Relaxed surfaces of YO14Bi12Se6Cu6 (P4mm)

Miller indices refer to the conventional cell with roughly a = 3.9 Å, c = 44.5 Å. A slab's termination, or an adsorbate's site, needn't be the most stable one. Unless it was free, the lattice is the bulk crystal's, which may come from another functional.

A (001) slab (12 Bi, 6 Cu, 14 O, 6 Se and 1 Y atoms), relaxed in RPBE with the first 33 atoms held:
39
Lattice="3.8529 0 0 0 3.8529 0 0 0 57.9044" pbc="T T F"
Bi 1.926 1.926 6.367
O 1.926 0 7.419
O 0 1.926 7.419
Y 0 0 9.022
O 1.926 0 10.275
O 0 1.926 10.275
Bi 1.926 1.926 11.463
Se 0 0 13.48
Bi 1.926 1.926 15.095
O 1.926 0 16.463
O 0 1.926 16.463
Bi 0 0 17.692
Se 1.926 1.926 19.61
Bi 0 0 21.252
O 1.926 0 22.615
O 0 1.926 22.615
Bi 1.926 1.926 23.846
Se 0 0 25.762
Bi 1.926 1.926 27.404
O 1.926 0 28.768
O 0 1.926 28.768
Bi 0 0 29.999
Se 1.926 1.926 31.916
Bi 0 0 33.557
O 1.926 0 34.921
O 0 1.926 34.921
Bi 1.926 1.926 36.152
Se 0 0 38.069
Bi 1.926 1.926 39.71
O 1.926 0 41.076
O 0 1.926 41.076
Bi 0 0 42.316
Se 1.926 1.926 44.078
Cu 1.926 0 45.747
Cu 0 1.926 45.747
Cu 0 0 47.497
Cu 1.926 1.926 47.513
Cu 1.926 0 49.159
Cu 0 1.926 49.159

A (001) slab with O added as an adsorbate (24 Bi, 12 Cu, 29 O, 12 Se and 2 Y atoms), relaxed in RPBE with the first 66 atoms held:
79
Lattice="3.8529 3.8529 0 -3.8529 3.8529 0 0 0 57.9044" pbc="T T F"
Bi -1.926 1.926 6.367
Bi 1.926 1.926 6.367
O 0 1.926 7.419
O -1.926 3.853 7.419
O 1.926 3.853 7.419
O 0 5.779 7.419
Y 0 0 9.022
Y 0 3.853 9.022
O 0 1.926 10.275
O -1.926 3.853 10.275
O 1.926 3.853 10.275
O 0 5.779 10.275
Bi -1.926 1.926 11.463
Bi 1.926 1.926 11.463
Se 0 0 13.48
Se 0 3.853 13.48
Bi -1.926 1.926 15.095
Bi 1.926 1.926 15.095
O 0 1.926 16.463
O -1.926 3.853 16.463
O 1.926 3.853 16.463
O 0 5.779 16.463
Bi 0 0 17.692
Bi 0 3.853 17.692
Se -1.926 1.926 19.61
Se 1.926 1.926 19.61
Bi 0 0 21.252
Bi 0 3.853 21.252
O 0 1.926 22.615
O -1.926 3.853 22.615
O 1.926 3.853 22.615
O 0 5.779 22.615
Bi -1.926 1.926 23.846
Bi 1.926 1.926 23.846
Se 0 0 25.762
Se 0 3.853 25.762
Bi -1.926 1.926 27.404
Bi 1.926 1.926 27.404
O 0 1.926 28.768
O -1.926 3.853 28.768
O 1.926 3.853 28.768
O 0 5.779 28.768
Bi 0 0 29.999
Bi 0 3.853 29.999
Se -1.926 1.926 31.916
Se 1.926 1.926 31.916
Bi 0 0 33.557
Bi 0 3.853 33.557
O 0 1.926 34.921
O -1.926 3.853 34.921
O 1.926 3.853 34.921
O 0 5.779 34.921
Bi -1.926 1.926 36.152
Bi 1.926 1.926 36.152
Se 0 0 38.069
Se 0 3.853 38.069
Bi -1.926 1.926 39.71
Bi 1.926 1.926 39.71
O 0 1.926 41.076
O -1.926 3.853 41.076
O 1.926 3.853 41.076
O 0 5.779 41.076
Bi 0 0 42.316
Bi 0 3.853 42.316
Se -1.926 1.926 44.078
Se 1.926 1.926 44.078
Cu 0 1.882 45.752
Cu -1.971 3.853 45.752
Cu 1.971 3.853 45.752
Cu 0 5.823 45.752
Cu 0 3.853 47.383
Cu -1.926 1.926 47.489
Cu 1.926 1.926 47.489
Cu 0 0 47.628
Cu 0 1.942 49.212
Cu -1.911 3.853 49.212
Cu 1.911 3.853 49.212
Cu 0 5.763 49.212
O 0 3.853 49.92

A (001) slab with CO added as an adsorbate (24 Bi, 1 C, 12 Cu, 29 O, 12 Se and 2 Y atoms), relaxed in RPBE with the first 66 atoms held:
80
Lattice="3.8529 3.8529 0 -3.8529 3.8529 0 0 0 57.9044" pbc="T T F"
Bi -1.926 1.926 6.367
Bi 1.926 1.926 6.367
O 0 1.926 7.419
O -1.926 3.853 7.419
O 1.926 3.853 7.419
O 0 5.779 7.419
Y 0 0 9.022
Y 0 3.853 9.022
O 0 1.926 10.275
O -1.926 3.853 10.275
O 1.926 3.853 10.275
O 0 5.779 10.275
Bi -1.926 1.926 11.463
Bi 1.926 1.926 11.463
Se 0 0 13.48
Se 0 3.853 13.48
Bi -1.926 1.926 15.095
Bi 1.926 1.926 15.095
O 0 1.926 16.463
O -1.926 3.853 16.463
O 1.926 3.853 16.463
O 0 5.779 16.463
Bi 0 0 17.692
Bi 0 3.853 17.692
Se -1.926 1.926 19.61
Se 1.926 1.926 19.61
Bi 0 0 21.252
Bi 0 3.853 21.252
O 0 1.926 22.615
O -1.926 3.853 22.615
O 1.926 3.853 22.615
O 0 5.779 22.615
Bi -1.926 1.926 23.846
Bi 1.926 1.926 23.846
Se 0 0 25.762
Se 0 3.853 25.762
Bi -1.926 1.926 27.404
Bi 1.926 1.926 27.404
O 0 1.926 28.768
O -1.926 3.853 28.768
O 1.926 3.853 28.768
O 0 5.779 28.768
Bi 0 0 29.999
Bi 0 3.853 29.999
Se -1.926 1.926 31.916
Se 1.926 1.926 31.916
Bi 0 0 33.557
Bi 0 3.853 33.557
O 0 1.926 34.921
O -1.926 3.853 34.921
O 1.926 3.853 34.921
O 0 5.779 34.921
Bi -1.926 1.926 36.152
Bi 1.926 1.926 36.152
Se 0 0 38.069
Se 0 3.853 38.069
Bi -1.926 1.926 39.71
Bi 1.926 1.926 39.71
O 0 1.926 41.076
O -1.926 3.853 41.076
O 1.926 3.853 41.076
O 0 5.779 41.076
Bi 0 0 42.316
Bi 0 3.853 42.316
Se -1.926 1.926 44.078
Se 1.926 1.926 44.078
Cu 0.003 1.994 45.745
Cu -1.858 3.856 45.745
Cu 1.945 3.873 45.73
Cu 0.02 5.798 45.732
Cu 0.032 0.033 47.434
Cu 1.949 1.949 47.445
Cu 0.074 3.925 47.526
Cu 1.924 5.775 47.515
Cu 0.023 1.979 49.093
Cu -1.873 3.874 49.093
Cu 1.966 3.872 49.243
Cu 0.022 5.818 49.242
C -0.891 6.802 50.718
O 2.951 2.952 51.888

A (001) slab with CO added as an adsorbate (24 Bi, 1 C, 12 Cu, 29 O, 12 Se and 2 Y atoms), relaxed in RPBE with the first 66 atoms held:
80
Lattice="3.8529 3.8529 0 -3.8529 3.8529 0 0 0 57.9044" pbc="T T F"
Bi -1.926 1.926 6.367
Bi 1.926 1.926 6.367
O 0 1.926 7.419
O -1.926 3.853 7.419
O 1.926 3.853 7.419
O 0 5.779 7.419
Y 0 0 9.022
Y 0 3.853 9.022
O 0 1.926 10.275
O -1.926 3.853 10.275
O 1.926 3.853 10.275
O 0 5.779 10.275
Bi -1.926 1.926 11.463
Bi 1.926 1.926 11.463
Se 0 0 13.48
Se 0 3.853 13.48
Bi -1.926 1.926 15.095
Bi 1.926 1.926 15.095
O 0 1.926 16.463
O -1.926 3.853 16.463
O 1.926 3.853 16.463
O 0 5.779 16.463
Bi 0 0 17.692
Bi 0 3.853 17.692
Se -1.926 1.926 19.61
Se 1.926 1.926 19.61
Bi 0 0 21.252
Bi 0 3.853 21.252
O 0 1.926 22.615
O -1.926 3.853 22.615
O 1.926 3.853 22.615
O 0 5.779 22.615
Bi -1.926 1.926 23.846
Bi 1.926 1.926 23.846
Se 0 0 25.762
Se 0 3.853 25.762
Bi -1.926 1.926 27.404
Bi 1.926 1.926 27.404
O 0 1.926 28.768
O -1.926 3.853 28.768
O 1.926 3.853 28.768
O 0 5.779 28.768
Bi 0 0 29.999
Bi 0 3.853 29.999
Se -1.926 1.926 31.916
Se 1.926 1.926 31.916
Bi 0 0 33.557
Bi 0 3.853 33.557
O 0 1.926 34.921
O -1.926 3.853 34.921
O 1.926 3.853 34.921
O 0 5.779 34.921
Bi -1.926 1.926 36.152
Bi 1.926 1.926 36.152
Se 0 0 38.069
Se 0 3.853 38.069
Bi -1.926 1.926 39.71
Bi 1.926 1.926 39.71
O 0 1.926 41.076
O -1.926 3.853 41.076
O 1.926 3.853 41.076
O 0 5.779 41.076
Bi 0 0 42.316
Bi 0 3.853 42.316
Se -1.926 1.926 44.078
Se 1.926 1.926 44.078
Cu -0.002 1.927 45.728
Cu -1.93 3.853 45.725
Cu -0.002 5.779 45.728
Cu 1.922 3.853 45.779
Cu -1.93 1.96 47.498
Cu -3.819 3.853 47.488
Cu -0.043 3.853 47.49
Cu -1.93 5.746 47.498
Cu -0.004 1.928 49.131
Cu 1.921 3.853 49.075
Cu -0.004 5.778 49.131
Cu -1.928 3.853 49.304
C -1.961 3.853 51.167
O -1.984 3.853 52.32

A (001) slab with CO added as an adsorbate (24 Bi, 1 C, 12 Cu, 29 O, 12 Se and 2 Y atoms), relaxed in RPBE with the first 66 atoms held:
80
Lattice="3.8529 3.8529 0 -3.8529 3.8529 0 0 0 57.9044" pbc="T T F"
Bi -1.926 1.926 6.367
Bi 1.926 1.926 6.367
O 0 1.926 7.419
O -1.926 3.853 7.419
O 1.926 3.853 7.419
O 0 5.779 7.419
Y 0 0 9.022
Y 0 3.853 9.022
O 0 1.926 10.275
O -1.926 3.853 10.275
O 1.926 3.853 10.275
O 0 5.779 10.275
Bi -1.926 1.926 11.463
Bi 1.926 1.926 11.463
Se 0 0 13.48
Se 0 3.853 13.48
Bi -1.926 1.926 15.095
Bi 1.926 1.926 15.095
O 0 1.926 16.463
O -1.926 3.853 16.463
O 1.926 3.853 16.463
O 0 5.779 16.463
Bi 0 0 17.692
Bi 0 3.853 17.692
Se -1.926 1.926 19.61
Se 1.926 1.926 19.61
Bi 0 0 21.252
Bi 0 3.853 21.252
O 0 1.926 22.615
O -1.926 3.853 22.615
O 1.926 3.853 22.615
O 0 5.779 22.615
Bi -1.926 1.926 23.846
Bi 1.926 1.926 23.846
Se 0 0 25.762
Se 0 3.853 25.762
Bi -1.926 1.926 27.404
Bi 1.926 1.926 27.404
O 0 1.926 28.768
O -1.926 3.853 28.768
O 1.926 3.853 28.768
O 0 5.779 28.768
Bi 0 0 29.999
Bi 0 3.853 29.999
Se -1.926 1.926 31.916
Se 1.926 1.926 31.916
Bi 0 0 33.557
Bi 0 3.853 33.557
O 0 1.926 34.921
O -1.926 3.853 34.921
O 1.926 3.853 34.921
O 0 5.779 34.921
Bi -1.926 1.926 36.152
Bi 1.926 1.926 36.152
Se 0 0 38.069
Se 0 3.853 38.069
Bi -1.926 1.926 39.71
Bi 1.926 1.926 39.71
O 0 1.926 41.076
O -1.926 3.853 41.076
O 1.926 3.853 41.076
O 0 5.779 41.076
Bi 0 0 42.316
Bi 0 3.853 42.316
Se -1.926 1.926 44.078
Se 1.926 1.926 44.078
Cu -0.001 1.981 45.736
Cu -1.874 3.853 45.737
Cu 1.871 3.853 45.736
Cu -0.001 5.726 45.737
Cu 3.851 3.854 47.331
Cu 1.924 1.927 47.488
Cu 1.925 5.78 47.488
Cu -0.002 3.854 47.577
Cu -0.002 1.875 49.164
Cu -1.98 3.853 49.164
Cu 1.976 3.853 49.164
Cu -0.002 5.831 49.164
C 0.001 7.702 50.252
O 0 7.703 51.449
